Relaxed structures: Fm-3m CrN(100) on P212121 BaSiO3(001)

3 cells of CrN(100) on 2 of BaSiO3(001), with [01-1] along [010]; the film is strained by +2.0% and −3.3% in the plane and +0.7% along its normal. The learned potential PET-MAD placed the film on the substrate, for up to three pairs of terminations. DFT then relaxed up to 6 Å on each side of the interface, with the rest of the substrate held and the rest of the film rigid, and the same atoms of each slab alone.

The interface (12 Ba, 66 Cr, 66 N, 36 O and 12 Si atoms), relaxed in r2SCAN+rVV10:
192
Lattice="0 5.5765 0 -9.1388 0 0 0 0 53.76" pbc="T T F"
O -5.666 2.272 7.068
O -1.097 2.272 7.068
Ba -7.881 3.793 7.358
Ba -3.311 3.793 7.358
O -5.672 5.154 7.855
O -1.102 5.154 7.855
Si -5.368 1.128 8.124
Si -0.798 1.128 8.124
O -8.299 1.173 8.505
O -3.729 1.173 8.505
O -6.013 1.515 9.634
O -1.443 1.515 9.634
Si -7.636 1.656 9.953
Si -3.067 1.656 9.953
O -7.934 3.227 10.142
O -3.364 3.227 10.142
Ba -5.594 4.535 10.808
Ba -1.025 4.535 10.808
O -7.98 0.664 11.157
O -3.41 0.664 11.157
O -5.727 3.43 13.192
O -1.158 3.43 13.192
Ba -8.085 1.756 13.515
Ba -3.515 1.756 13.515
O -5.74 0.448 14.102
O -1.171 0.448 14.102
Si -6.04 4.471 14.366
Si -1.471 4.471 14.366
O -7.663 4.358 14.734
O -3.093 4.358 14.734
O -5.378 4.007 15.824
O -0.809 4.007 15.824
Si -8.325 3.893 16.192
Si -3.756 3.893 16.192
O -8.025 2.341 16.456
O -3.456 2.341 16.456
Ba -5.8 1.032 17.043
Ba -1.231 1.032 17.043
O -8.012 4.935 17.366
O -3.443 4.935 17.366
O -5.617 2.219 19.331
O -1.1 2.121 19.513
Ba -7.913 3.789 19.72
Ba -3.333 3.821 19.714
O -5.727 5.208 20.193
O -1.113 5.091 20.344
Si -5.362 1.159 20.502
Si -0.833 1.057 20.677
O -3.755 1.177 20.942
O -8.365 1.114 21.105
O -6.029 1.706 21.913
O -1.545 1.424 22.156
Si -3.182 1.685 22.439
Si -7.595 1.698 22.463
O -3.351 3.277 22.525
O -7.989 3.236 22.653
Ba -5.623 4.509 23.042
Ba -1.039 4.474 23.167
O -3.732 0.739 23.601
O -7.667 0.647 23.66
Cr -7.277 0.707 25.688
Cr -4.112 0.725 25.67
N -5.699 2.125 25.766
N -5.694 4.886 25.761
N -2.608 4.879 25.845
N -8.775 2.11 25.877
N -2.62 2.114 25.869
Cr -7.261 3.461 25.895
Cr -4.137 3.462 25.906
N -8.792 4.875 25.859
Cr -1.129 0.728 25.981
Cr -1.13 3.423 26.026
N -7.218 0.823 27.843
N -4.178 0.824 27.833
Cr -5.699 2.192 27.816
Cr -5.698 5.02 27.829
N -1.13 0.834 27.913
Cr -8.729 2.195 27.915
Cr -2.667 2.195 27.915
N -7.216 3.624 27.852
N -4.181 3.625 27.855
N -1.131 3.624 27.931
Cr -8.731 5.003 27.901
Cr -2.667 5.004 27.899
Cr -7.213 0.934 29.94
Cr -4.185 0.934 29.94
Cr -1.129 0.92 29.984
N -8.741 2.321 29.974
N -5.699 2.323 29.951
N -2.658 2.321 29.972
Cr -7.212 3.716 29.963
Cr -4.187 3.716 29.964
Cr -1.129 3.711 29.981
N -8.739 5.11 29.976
N -5.699 5.111 29.952
N -2.66 5.111 29.972
N -7.222 1.038 32.022
N -4.176 1.038 32.022
N -1.13 1.038 32.022
Cr -8.745 2.432 32.022
Cr -5.699 2.432 32.022
Cr -2.653 2.432 32.022
N -7.222 3.826 32.022
N -4.176 3.826 32.022
N -1.13 3.826 32.022
Cr -8.745 5.22 32.022
Cr -5.699 5.22 32.022
Cr -2.653 5.22 32.022
Cr -7.222 1.139 34.108
Cr -4.176 1.139 34.108
Cr -1.13 1.139 34.108
N -8.745 2.533 34.108
N -5.699 2.533 34.108
N -2.653 2.533 34.108
Cr -7.222 3.927 34.108
Cr -4.176 3.927 34.108
Cr -1.13 3.927 34.108
N -8.745 5.321 34.108
N -5.699 5.321 34.108
N -2.653 5.321 34.108
N -7.222 1.24 36.194
N -4.176 1.24 36.194
N -1.13 1.24 36.194
Cr -8.745 2.634 36.194
Cr -5.699 2.634 36.194
Cr -2.653 2.634 36.194
N -7.222 4.028 36.194
N -4.176 4.028 36.194
N -1.13 4.028 36.194
Cr -8.745 5.422 36.194
Cr -5.699 5.422 36.194
Cr -2.653 5.422 36.194
Cr -7.222 1.341 38.281
Cr -4.176 1.341 38.281
Cr -1.13 1.341 38.281
N -8.745 2.735 38.281
N -5.699 2.735 38.281
N -2.653 2.735 38.281
Cr -7.222 4.129 38.281
Cr -4.176 4.129 38.281
Cr -1.13 4.129 38.281
N -8.745 5.523 38.281
N -5.699 5.523 38.281
N -2.653 5.523 38.281
Cr -8.745 0.047 40.367
Cr -5.699 0.047 40.367
Cr -2.653 0.047 40.367
N -7.222 1.441 40.367
N -4.176 1.441 40.367
N -1.13 1.441 40.367
Cr -8.745 2.836 40.367
Cr -5.699 2.836 40.367
Cr -2.653 2.836 40.367
N -7.222 4.23 40.367
N -4.176 4.23 40.367
N -1.13 4.23 40.367
N -8.745 0.148 42.454
N -5.699 0.148 42.454
N -2.653 0.148 42.454
Cr -7.222 1.542 42.454
Cr -4.176 1.542 42.454
Cr -1.13 1.542 42.454
N -8.745 2.937 42.454
N -5.699 2.937 42.454
N -2.653 2.937 42.454
Cr -7.222 4.331 42.454
Cr -4.176 4.331 42.454
Cr -1.13 4.331 42.454
Cr -8.745 0.249 44.54
Cr -5.699 0.249 44.54
Cr -2.653 0.249 44.54
N -7.222 1.643 44.54
N -4.176 1.643 44.54
N -1.13 1.643 44.54
Cr -8.745 3.038 44.54
Cr -5.699 3.038 44.54
Cr -2.653 3.038 44.54
N -7.222 4.432 44.54
N -4.176 4.432 44.54
N -1.13 4.432 44.54
N -8.745 0.35 46.627
N -5.699 0.35 46.627
N -2.653 0.35 46.627
Cr -7.222 1.744 46.627
Cr -4.176 1.744 46.627
Cr -1.13 1.744 46.627
N -8.745 3.139 46.627
N -5.699 3.139 46.627
N -2.653 3.139 46.627
Cr -7.222 4.533 46.627
Cr -4.176 4.533 46.627
Cr -1.13 4.533 46.627

The strained slab of Fm-3m CrN(100) alone (66 Cr and 66 N atoms), relaxed in r2SCAN+rVV10:
132
Lattice="0 5.5765 0 -9.1388 0 0 0 0 34.56" pbc="T T F"
N -8.76 2.111 6.922
N -5.714 2.111 6.922
N -2.667 2.111 6.922
N -8.76 4.899 6.922
N -5.714 4.899 6.922
N -2.667 4.899 6.922
Cr -7.237 0.699 6.975
Cr -4.191 0.699 6.975
Cr -1.144 0.699 6.975
Cr -7.237 3.487 6.975
Cr -4.191 3.487 6.975
Cr -1.144 3.487 6.975
N -7.237 0.836 8.949
N -4.191 0.836 8.949
N -1.145 0.836 8.949
N -7.237 3.624 8.949
N -4.191 3.624 8.949
N -1.145 3.624 8.949
Cr -8.76 2.206 8.968
Cr -5.714 2.206 8.968
Cr -2.668 2.206 8.968
Cr -8.76 4.995 8.968
Cr -5.714 4.995 8.968
Cr -2.668 4.995 8.968
Cr -7.237 0.927 11.053
Cr -4.191 0.927 11.053
Cr -1.145 0.927 11.053
N -8.761 2.32 11.053
N -5.714 2.32 11.053
N -2.668 2.32 11.053
Cr -7.237 3.715 11.053
Cr -4.191 3.715 11.053
Cr -1.145 3.715 11.053
N -8.761 5.108 11.053
N -5.714 5.108 11.053
N -2.668 5.108 11.053
N -7.238 1.032 13.107
N -4.191 1.032 13.107
N -1.145 1.032 13.107
Cr -8.761 2.426 13.107
Cr -5.715 2.426 13.107
Cr -2.668 2.426 13.107
N -7.238 3.82 13.107
N -4.191 3.82 13.107
N -1.145 3.82 13.107
Cr -8.761 5.214 13.107
Cr -5.715 5.214 13.107
Cr -2.668 5.214 13.107
Cr -7.238 1.133 15.194
Cr -4.191 1.133 15.194
Cr -1.145 1.133 15.194
N -8.761 2.527 15.194
N -5.715 2.527 15.194
N -2.668 2.527 15.194
Cr -7.238 3.921 15.194
Cr -4.191 3.921 15.194
Cr -1.145 3.921 15.194
N -8.761 5.315 15.194
N -5.715 5.315 15.194
N -2.668 5.315 15.194
N -7.238 1.234 17.28
N -4.191 1.234 17.28
N -1.145 1.234 17.28
Cr -8.761 2.628 17.28
Cr -5.715 2.628 17.28
Cr -2.668 2.628 17.28
N -7.238 4.022 17.28
N -4.191 4.022 17.28
N -1.145 4.022 17.28
Cr -8.761 5.416 17.28
Cr -5.715 5.416 17.28
Cr -2.668 5.416 17.28
Cr -7.238 1.335 19.366
Cr -4.191 1.335 19.366
Cr -1.145 1.335 19.366
N -8.761 2.729 19.366
N -5.715 2.729 19.366
N -2.668 2.729 19.366
Cr -7.238 4.123 19.366
Cr -4.191 4.123 19.366
Cr -1.145 4.123 19.366
N -8.761 5.517 19.366
N -5.715 5.517 19.366
N -2.668 5.517 19.366
Cr -8.761 0.041 21.453
Cr -5.715 0.041 21.453
Cr -2.668 0.041 21.453
N -7.238 1.435 21.453
N -4.191 1.435 21.453
N -1.145 1.435 21.453
Cr -8.761 2.83 21.453
Cr -5.715 2.83 21.453
Cr -2.668 2.83 21.453
N -7.238 4.224 21.453
N -4.191 4.224 21.453
N -1.145 4.224 21.453
N -8.761 0.142 23.539
N -5.715 0.142 23.539
N -2.668 0.142 23.539
Cr -7.238 1.536 23.539
Cr -4.191 1.536 23.539
Cr -1.145 1.536 23.539
N -8.761 2.931 23.539
N -5.715 2.931 23.539
N -2.668 2.931 23.539
Cr -7.238 4.325 23.539
Cr -4.191 4.325 23.539
Cr -1.145 4.325 23.539
Cr -8.761 0.243 25.626
Cr -5.715 0.243 25.626
Cr -2.668 0.243 25.626
N -7.238 1.637 25.626
N -4.191 1.637 25.626
N -1.145 1.637 25.626
Cr -8.761 3.032 25.626
Cr -5.715 3.032 25.626
Cr -2.668 3.032 25.626
N -7.238 4.426 25.626
N -4.191 4.426 25.626
N -1.145 4.426 25.626
N -8.761 0.344 27.712
N -5.715 0.344 27.712
N -2.668 0.344 27.712
Cr -7.238 1.738 27.712
Cr -4.191 1.738 27.712
Cr -1.145 1.738 27.712
N -8.761 3.133 27.712
N -5.715 3.133 27.712
N -2.668 3.133 27.712
Cr -7.238 4.527 27.712
Cr -4.191 4.527 27.712
Cr -1.145 4.527 27.712
